Relaxed crystal structures

SrFeO2 (P4/mmm), relaxed in r2SCAN:
{"group": "P4/mmm", "cell": {"a": 3.968, "c": 3.487}, "sites": [["Sr", "1d", 0.5, 0.5, 0.5], ["Fe", "1a", 0, 0, 0], ["O", "2f", 0, 0.5, 0]]}

CsFeO2 (Fd-3m), relaxed in r2SCAN:
{"group": "Fd-3m", "origin": 2, "cell": {"a": 8.489}, "sites": [["Cs", "8b", 0.375, 0.375, 0.375], ["Fe", "8a", 0.125, 0.125, 0.125], ["O", "16c", 0, 0, 0]]}

CsCoO2 (I-42d), relaxed in r2SCAN:
{"group": "I-42d", "cell": {"a": 5.989, "c": 7.912}, "sites": [["Cs", "4b", 0, 0, 0.5], ["Co", "4a", 0, 0, 0], ["O", "8d", 0.0666, 0.25, 0.125]]}

CsFeO2 (I-42d), relaxed in HSE06:
{"group": "I-42d", "cell": {"a": 5.952, "c": 8.387}, "sites": [["Cs", "4b", 0, 0, 0.5], ["Fe", "4a", 0, 0, 0], ["O", "8d", 0.0667, 0.25, 0.125]]}

KFeO2 (I-42d), relaxed in r2SCAN:
{"group": "I-42d", "cell": {"a": 5.632, "c": 7.864}, "sites": [["K", "4b", 0, 0, 0.5], ["Fe", "4a", 0, 0, 0], ["O", "8d", 0.1257, 0.25, 0.125]]}

CsNiO2 (I-42d), relaxed in r2SCAN:
{"group": "I-42d", "cell": {"a": 5.899, "c": 8.056}, "sites": [["Cs", "4b", 0, 0, 0.5], ["Ni", "4a", 0, 0, 0], ["O", "8d", 0.0669, 0.25, 0.125]]}

CsRuO2 (I-42d), relaxed in r2SCAN:
{"group": "I-42d", "cell": {"a": 6.509, "c": 7.033}, "sites": [["Cs", "4b", 0, 0, 0.5], ["Ru", "4a", 0, 0, 0], ["O", "8d", 0.102, 0.25, 0.125]]}
